Relaxed structures: P63/mmc AuSn(10-11) on I-42m V3S(110)

1 cell of AuSn(10-11) on 1 of V3S(110), with [1-210] along [001]; the film is strained by +4.3% and −1.4% in the plane and −1.6% along its normal. The learned potential PET-MAD placed the film on the substrate, for up to three pairs of terminations. DFT then relaxed up to 6 Å on each side of the interface, with the rest of the substrate held and the rest of the film rigid, and the same atoms of each slab alone.

The interface (8 Au, 8 S, 8 Sn and 24 V atoms), relaxed in r2SCAN+rVV10:
48
Lattice="4.5212 0 0 2.2606 6.6343 0 0 0 38.4" pbc="T T F"
V 5.488 6.63 7.387
S 4.582 1.863 7.519
S 2.325 4.764 7.515
V 2.299 2.426 7.688
V 4.562 4.202 7.692
V 3.44 6.63 8.483
V 3.38 1.239 9.727
V 1.056 2.585 9.737
V 3.315 4.04 9.744
V 5.641 5.39 9.728
V 3.487 6.633 10.957
S 4.536 1.897 11.676
S 2.277 4.738 11.681
V 2.261 2.373 12.084
V 4.521 4.261 12.084
V 3.428 0 12.367
V 1.167 0 13.689
V 4.527 2.375 13.987
V 2.265 4.271 13.992
S 2.269 1.912 14.426
S 4.529 4.724 14.44
V 3.449 0.005 15.162
V 1.069 1.223 16.328
V 3.4 2.662 16.317
V 3.338 5.446 16.342
V 5.656 4.017 16.355
V 3.442 0.044 17.711
S 2.228 1.994 18.216
S 4.495 4.716 18.265
V 4.512 2.407 18.683
V 2.269 4.273 18.66
V 1.113 0.06 18.944
Sn 5.816 6.395 20.611
Au 0.783 1.899 21.181
Sn 3.067 3.512 21.193
Au 3.732 6.073 22.316
Sn 1.44 1.936 23.848
Au 3.72 3.788 23.924
Sn 5.983 5.562 24.122
Au 3.689 1.45 25.473
Sn 3.686 3.958 26.821
Au 5.949 5.761 27.023
Sn 1.429 0.874 27.133
Au 1.423 3.37 28.468
Sn 5.945 5.971 29.831
Au 1.426 1.077 30.042
Sn 3.686 2.688 30.267
Au 3.683 5.168 31.112

The strained slab of P63/mmc AuSn(10-11) alone (8 Au and 8 Sn atoms), relaxed in r2SCAN+rVV10:
16
Lattice="4.5212 0 0 2.2606 6.6343 0 0 0 24" pbc="T T F"
Sn 5.726 6.577 6.787
Sn 2.721 3.729 7.242
Au 4.933 2.207 7.323
Au 3.522 6.223 8.405
Sn 1.426 1.978 9.896
Au 3.545 3.852 10.018
Sn 5.78 5.664 10.114
Au 3.727 1.513 11.549
Sn 3.725 4.021 12.896
Au 5.987 5.824 13.098
Sn 1.468 0.938 13.209
Au 1.462 3.434 14.543
Sn 5.984 6.035 15.907
Au 1.465 1.14 16.117
Sn 3.725 2.752 16.342
Au 3.721 5.231 17.187

The interface (8 Au, 8 S, 8 Sn and 24 V atoms), relaxed in r2SCAN+rVV10:
48
Lattice="4.5212 0 0 2.2606 6.6343 0 0 0 38.4" pbc="T T F"
V 5.488 6.63 7.522
S 4.582 1.863 7.654
S 2.325 4.764 7.65
V 2.299 2.426 7.822
V 4.562 4.202 7.827
V 3.44 6.63 8.618
V 3.38 1.239 9.862
V 1.056 2.585 9.872
V 3.315 4.04 9.879
V 5.641 5.39 9.863
V 3.487 6.633 11.092
S 4.536 1.897 11.81
S 2.277 4.738 11.816
V 2.261 2.373 12.219
V 4.521 4.261 12.219
V 3.428 0 12.502
V 1.167 0 13.824
V 4.518 2.367 14.127
V 2.258 4.269 14.13
S 2.262 1.921 14.573
S 4.523 4.714 14.576
V 3.426 0.002 15.269
V 1.06 1.212 16.469
V 3.379 2.655 16.5
V 5.644 3.986 16.501
V 3.321 5.424 16.474
V 3.403 0.009 17.729
S 2.17 2.013 18.393
S 4.451 4.642 18.393
V 4.455 2.324 18.893
V 2.218 4.327 18.905
V 1.18 0.006 18.964
Au 3.555 0.028 20.472
Au 5.81 4.063 21.541
Sn 3.541 2.475 21.597
Sn 3.555 5.838 21.854
Au 1.3 1.908 23.323
Sn 5.792 4.442 24.512
Au 3.534 6.144 24.659
Sn 3.554 1.298 24.93
Au 3.532 3.864 26.22
Sn 3.532 6.338 27.639
Au 3.532 1.503 27.755
Sn 1.273 3.295 27.891
Au 5.79 5.77 29.343
Sn 3.536 1.637 30.656
Au 1.283 3.166 30.684
Sn 3.534 5.026 30.957

The strained slab of P63/mmc AuSn(10-11) alone (8 Au and 8 Sn atoms), relaxed in r2SCAN+rVV10:
16
Lattice="4.5212 0 0 2.2606 6.6343 0 0 0 24" pbc="T T F"
Au 3.449 0.211 6.958
Sn 3.49 2.718 7.608
Au 5.734 4.27 7.917
Sn 3.456 5.939 8.107
Au 1.235 1.942 9.41
Sn 5.785 4.43 10.818
Au 3.506 6.212 10.915
Sn 3.497 1.39 11.015
Au 3.518 3.879 12.44
Sn 3.518 6.352 13.86
Au 3.518 1.517 13.976
Sn 1.259 3.309 14.112
Au 5.776 5.785 15.564
Sn 3.522 1.651 16.877
Au 1.269 3.18 16.905
Sn 3.52 5.04 17.177
